Relaxed structures: F-43m GaSb(110) on Fm-3m Mg2Ge(110)

1 cell of GaSb(110) on 1 of Mg2Ge(110), with [1-10] along [1-10]; the film is strained by +3.8% and +3.8% in the plane and −1.9% along its normal. The learned potential PET-MAD placed the film on the substrate, for up to three pairs of terminations. DFT then relaxed up to 6 Å on each side of the interface, with the rest of the substrate held and the rest of the film rigid, and the same atoms of each slab alone.

The interface (11 Ga, 10 Ge, 20 Mg and 11 Sb atoms), relaxed in r2SCAN+rVV10:
52
Lattice="4.4848 0 0 0 6.3425 0 0 0 57.6" pbc="T T F"
Ge 2.243 3.172 6.883
Mg 0.001 1.714 6.975
Mg 0.001 4.628 6.978
Ge 0 0 9.098
Mg 2.243 1.612 9.13
Mg 2.244 4.731 9.129
Mg 0 1.586 11.396
Ge 2.242 3.171 11.396
Mg 0 4.757 11.396
Ge 0 0 13.638
Mg 2.242 1.586 13.638
Mg 2.242 4.757 13.638
Mg 0 1.586 15.881
Ge 2.242 3.171 15.881
Mg 0 4.757 15.881
Ge 0 0 18.123
Mg 2.242 1.586 18.123
Mg 2.242 4.757 18.123
Mg 0 1.586 20.366
Ge 2.242 3.171 20.366
Mg 0 4.757 20.366
Ge 4.483 0.003 22.611
Mg 2.24 1.583 22.605
Mg 2.241 4.754 22.606
Ge 2.239 3.152 24.845
Mg 4.481 4.743 24.835
Mg 4.482 1.597 24.86
Mg 2.238 4.903 26.911
Ge 4.48 0.054 27.093
Mg 2.238 1.672 27.225
Ga 4.479 5.126 29.29
Sb 2.236 3.53 29.427
Sb 4.475 0.38 31.44
Ga 2.232 1.891 31.532
Sb 2.23 3.558 33.6
Ga 4.473 5.099 33.566
Sb 4.472 0.373 35.702
Ga 2.23 1.917 35.702
Sb 2.23 3.545 37.821
Ga 4.473 5.089 37.821
Sb 4.472 0.373 39.941
Ga 2.23 1.917 39.941
Sb 2.23 3.545 42.06
Ga 4.473 5.089 42.06
Sb 4.472 0.373 44.179
Ga 2.23 1.917 44.18
Sb 2.233 3.531 46.307
Ga 4.477 5.083 46.299
Sb 4.476 0.41 48.408
Ga 2.236 1.945 48.487
Ga 4.469 4.65 49.999
Sb 2.226 3.381 50.741

The strained slab of F-43m GaSb(110) alone (11 Ga and 11 Sb atoms), relaxed in r2SCAN+rVV10:
22
Lattice="4.4848 0 0 0 6.3425 0 0 0 35.84" pbc="T T F"
Sb 2.22 3.377 7.119
Ga 4.463 4.646 7.862
Ga 2.23 1.942 9.374
Sb 4.47 0.406 9.453
Sb 2.227 3.527 11.554
Ga 4.471 5.08 11.561
Sb 4.466 0.37 13.681
Ga 2.224 1.914 13.681
Sb 2.224 3.541 15.8
Ga 4.467 5.085 15.801
Sb 4.466 0.37 17.92
Ga 2.224 1.914 17.92
Sb 2.224 3.541 20.039
Ga 4.467 5.085 20.04
Sb 4.466 0.37 22.159
Ga 2.224 1.914 22.159
Sb 2.227 3.527 24.286
Ga 4.471 5.08 24.279
Sb 4.47 0.406 26.387
Ga 2.23 1.942 26.466
Ga 4.463 4.646 27.978
Sb 2.22 3.378 28.721
